Relaxed structures from a DFT study of pyridine adsorbed on bare Ni(111)

They can include metastable forms and reference structures, such as a clean host or a free molecule. Learned potentials proposed many of the starting structures, and made any amorphous part.

A slab (C5H5NNi64, net moment 48.2 μB), relaxed in r2SCAN+rVV10 with the first 32 atoms held:
75
Lattice="9.8011 0 0 -4.9006 8.488 0 0 0 27" pbc="T T F"
Ni 0 1.415 5
Ni 2.45 1.415 5
Ni 4.901 1.415 5
Ni 7.351 1.415 5
Ni -1.225 3.537 5
Ni 1.225 3.537 5
Ni 3.675 3.537 5
Ni 6.126 3.537 5
Ni -2.45 5.659 5
Ni 0 5.659 5
Ni 2.45 5.659 5
Ni 4.901 5.659 5
Ni -3.675 7.781 5
Ni -1.225 7.781 5
Ni 1.225 7.781 5
Ni 3.675 7.781 5
Ni 1.225 0.707 7.001
Ni 3.675 0.707 7.001
Ni 6.126 0.707 7.001
Ni 8.576 0.707 7.001
Ni 0 2.829 7.001
Ni 2.45 2.829 7.001
Ni 4.901 2.829 7.001
Ni 7.351 2.829 7.001
Ni -1.225 4.951 7.001
Ni 1.225 4.951 7.001
Ni 3.675 4.951 7.001
Ni 6.126 4.951 7.001
Ni -2.45 7.073 7.001
Ni 0 7.073 7.001
Ni 2.45 7.073 7.001
Ni 4.901 7.073 7.001
Ni 0.021 0.014 9.009
Ni 2.461 0.003 8.983
Ni -1.192 2.109 9.009
Ni 1.247 2.119 9.037
Ni 3.673 2.117 9.007
Ni 6.134 2.114 8.986
Ni -2.438 4.227 8.987
Ni 0.02 4.228 8.985
Ni 2.458 4.22 9.006
Ni 4.886 4.219 9.009
Ni -3.671 6.361 8.987
Ni -1.217 6.355 8.967
Ni 1.242 6.352 8.977
Ni 3.687 6.356 8.985
Ni 0.01 8.486 8.975
Ni 2.469 8.483 8.984
Ni -0.001 5.687 10.935
Ni -1.175 7.723 10.932
Ni 2.54 1.32 11.045
Ni 4.966 1.385 10.958
Ni 7.364 1.399 10.972
Ni -1.236 3.549 10.957
Ni 6.146 3.522 10.966
Ni -2.437 5.64 10.963
Ni 4.921 5.642 10.966
Ni 2.481 5.687 10.957
Ni -3.647 7.728 10.956
Ni 1.255 7.771 10.965
Ni 3.689 7.764 10.969
Ni 0.007 1.399 11.1
Ni 3.678 3.507 11.094
Ni 1.215 3.62 11.05
C 1.749 1.032 12.944
N 0.539 1.704 12.945
C 3.018 1.681 13.014
C 0.604 3.087 12.954
C 3.09 3.124 13.025
C 1.826 3.823 13.018
H -0.327 3.578 13.234
H -3.224 8.466 13.212
H 3.878 1.109 13.352
H 1.796 4.853 13.359
H 3.942 3.596 13.508

A slab (C5H5NNi64, net moment 48.2 μB), relaxed in r2SCAN+rVV10 with the first 32 atoms held:
75
Lattice="9.8011 0 0 -4.9006 8.488 0 0 0 27" pbc="T T F"
Ni 0 1.415 5
Ni 2.45 1.415 5
Ni 4.901 1.415 5
Ni 7.351 1.415 5
Ni -1.225 3.537 5
Ni 1.225 3.537 5
Ni 3.675 3.537 5
Ni 6.126 3.537 5
Ni -2.45 5.659 5
Ni 0 5.659 5
Ni 2.45 5.659 5
Ni 4.901 5.659 5
Ni -3.675 7.781 5
Ni -1.225 7.781 5
Ni 1.225 7.781 5
Ni 3.675 7.781 5
Ni 1.225 0.707 7.001
Ni 3.675 0.707 7.001
Ni 6.126 0.707 7.001
Ni 8.576 0.707 7.001
Ni 0 2.829 7.001
Ni 2.45 2.829 7.001
Ni 4.901 2.829 7.001
Ni 7.351 2.829 7.001
Ni -1.225 4.951 7.001
Ni 1.225 4.951 7.001
Ni 3.675 4.951 7.001
Ni 6.126 4.951 7.001
Ni -2.45 7.073 7.001
Ni 0 7.073 7.001
Ni 2.45 7.073 7.001
Ni 4.901 7.073 7.001
Ni -1.222 2.119 8.986
Ni 1.231 2.113 8.964
Ni 3.69 2.111 8.976
Ni 6.136 2.115 8.986
Ni 0.009 4.247 8.98
Ni 2.46 4.243 8.975
Ni 4.919 4.242 8.983
Ni -2.429 4.26 9.004
Ni -3.643 6.355 9.004
Ni -1.204 6.365 9.026
Ni 1.222 6.362 9.018
Ni 3.684 6.358 8.987
Ni -4.889 8.472 8.987
Ni -2.435 8.475 8.978
Ni 0.006 8.466 9.015
Ni 2.434 8.463 9.019
Ni 2.443 1.446 10.93
Ni 1.268 3.485 10.932
Ni 0.012 1.4 10.961
Ni 7.373 1.41 10.969
Ni 4.923 1.451 10.954
Ni -1.203 3.487 10.958
Ni 3.703 3.53 10.966
Ni 6.141 3.533 10.967
Ni 0.061 5.56 11.043
Ni 2.514 5.625 10.957
Ni 4.923 5.642 10.97
Ni -3.691 7.792 10.96
Ni 3.703 7.767 10.97
Ni -1.264 7.855 11.038
Ni -2.417 5.66 11.093
Ni 1.254 7.774 11.117
N 0.632 7.426 12.945
C -0.633 5.293 13.007
C -1.905 5.977 13.023
C 0.582 6.042 12.959
C -1.847 7.421 12.999
C -0.584 8.085 12.953
H 4.376 0.649 13.23
H 1.516 5.561 13.241
H -0.59 4.261 13.341
H -2.716 7.984 13.33
H -2.746 5.5 13.519

A slab (C5H5NNi64, net moment 38.3 μB), relaxed in rev-vdW-DF2 with the first 32 atoms held:
75
Lattice="9.8913 0 0 -4.9457 8.5661 0 0 0 27.2484" pbc="T T F"
Ni 0 1.428 5.046
Ni 2.472 1.428 5.046
Ni 4.946 1.428 5.046
Ni 7.419 1.428 5.046
Ni -1.236 3.57 5.046
Ni 1.236 3.57 5.046
Ni 3.709 3.57 5.046
Ni 6.182 3.57 5.046
Ni -2.473 5.711 5.046
Ni 0 5.711 5.046
Ni 2.473 5.711 5.046
Ni 4.946 5.711 5.046
Ni -3.709 7.853 5.046
Ni -1.236 7.853 5.046
Ni 1.236 7.853 5.046
Ni 3.709 7.853 5.046
Ni 1.236 0.714 7.065
Ni 3.709 0.714 7.065
Ni 6.182 0.714 7.065
Ni 8.655 0.714 7.065
Ni 0 2.855 7.065
Ni 2.472 2.855 7.065
Ni 4.946 2.855 7.065
Ni 7.419 2.855 7.065
Ni -1.236 4.997 7.065
Ni 1.236 4.997 7.065
Ni 3.709 4.997 7.065
Ni 6.182 4.997 7.065
Ni -2.473 7.138 7.065
Ni 0 7.138 7.065
Ni 2.473 7.138 7.065
Ni 4.946 7.138 7.065
Ni 0.013 0.021 9.098
Ni 2.477 0.009 9.074
Ni 4.952 -0.001 9.062
Ni 7.431 0 9.071
Ni -1.207 2.132 9.1
Ni 1.252 2.144 9.134
Ni 3.703 2.139 9.095
Ni 6.189 2.139 9.071
Ni 0.015 4.271 9.074
Ni 2.474 4.267 9.095
Ni 4.926 4.265 9.097
Ni 7.42 4.273 9.067
Ni -1.24 6.416 9.053
Ni 1.245 6.419 9.063
Ni 3.717 6.421 9.071
Ni 6.18 6.422 9.068
Ni -1.265 3.591 11.049
Ni -0.018 5.749 11.034
Ni -3.697 7.806 11.049
Ni -1.203 7.807 11.035
Ni 4.995 1.409 11.057
Ni 7.422 1.422 11.068
Ni 6.184 3.565 11.067
Ni -2.478 5.701 11.065
Ni 2.49 5.749 11.055
Ni 4.95 5.702 11.066
Ni 3.716 7.847 11.068
Ni 1.254 7.853 11.065
Ni 2.551 1.337 11.168
Ni -0.002 1.42 11.234
Ni 3.699 3.553 11.202
Ni 1.204 3.67 11.167
C 1.822 1.103 13.078
N 0.598 1.763 13.052
C 3.085 1.779 13.136
C 0.64 3.153 13.075
C 3.133 3.226 13.143
C 1.856 3.909 13.135
H 1.762 0.047 13.363
H -0.305 3.63 13.362
H 3.96 1.22 13.478
H 1.811 4.946 13.478
H 3.986 3.718 13.624

A slab (C5H5NNi64, net moment 38.7 μB), relaxed in vdW-DF2 with the first 32 atoms held:
75
Lattice="10.2343 0 0 -5.1172 8.8632 0 0 0 28.1934" pbc="T T F"
Ni 0 1.478 5.221
Ni 2.558 1.478 5.221
Ni 5.118 1.478 5.221
Ni 7.676 1.478 5.221
Ni -1.279 3.693 5.221
Ni 1.279 3.693 5.221
Ni 3.837 3.693 5.221
Ni 6.397 3.693 5.221
Ni -2.558 5.909 5.221
Ni 0 5.909 5.221
Ni 2.558 5.909 5.221
Ni 5.118 5.909 5.221
Ni -3.837 8.125 5.221
Ni -1.279 8.125 5.221
Ni 1.279 8.125 5.221
Ni 3.837 8.125 5.221
Ni 1.279 0.738 7.31
Ni 3.837 0.738 7.31
Ni 6.397 0.738 7.31
Ni 8.955 0.738 7.31
Ni 0 2.954 7.31
Ni 2.558 2.954 7.31
Ni 5.118 2.954 7.31
Ni 7.676 2.954 7.31
Ni -1.279 5.17 7.31
Ni 1.279 5.17 7.31
Ni 3.837 5.17 7.31
Ni 6.397 5.17 7.31
Ni -2.558 7.386 7.31
Ni 0 7.386 7.31
Ni 2.558 7.386 7.31
Ni 5.118 7.386 7.31
Ni 0.009 0.033 9.417
Ni 2.559 0.02 9.394
Ni 5.118 0.001 9.369
Ni 7.685 0.003 9.383
Ni -1.246 2.204 9.419
Ni 3.822 2.216 9.421
Ni 6.404 2.218 9.376
Ni 0.018 4.418 9.395
Ni 2.553 4.412 9.421
Ni 5.084 4.41 9.417
Ni 7.67 4.424 9.37
Ni -1.288 6.64 9.36
Ni 1.283 6.644 9.37
Ni 3.846 6.649 9.376
Ni 6.389 6.644 9.371
Ni 1.293 2.222 9.477
Ni 5.18 1.459 11.418
Ni -1.333 3.723 11.409
Ni 6.387 3.692 11.449
Ni -2.572 5.901 11.442
Ni 5.111 5.901 11.448
Ni -0.027 5.958 11.412
Ni 2.574 5.97 11.417
Ni -3.837 8.065 11.409
Ni -1.248 8.075 11.412
Ni 1.291 8.13 11.447
Ni 7.675 1.476 11.451
Ni 3.84 8.125 11.45
Ni 2.656 1.368 11.579
Ni 3.819 3.681 11.609
Ni 1.231 3.827 11.577
Ni -0.019 1.468 11.662
N 0.657 1.852 13.561
C 0.699 3.24 13.649
C 1.879 1.196 13.652
C 3.125 1.867 13.748
C 3.168 3.305 13.737
C 1.901 3.984 13.751
H 1.816 0.134 13.853
H -0.254 3.714 13.85
H 4.008 1.305 14.021
H 1.854 5.03 14.024
H 4.049 3.814 14.109
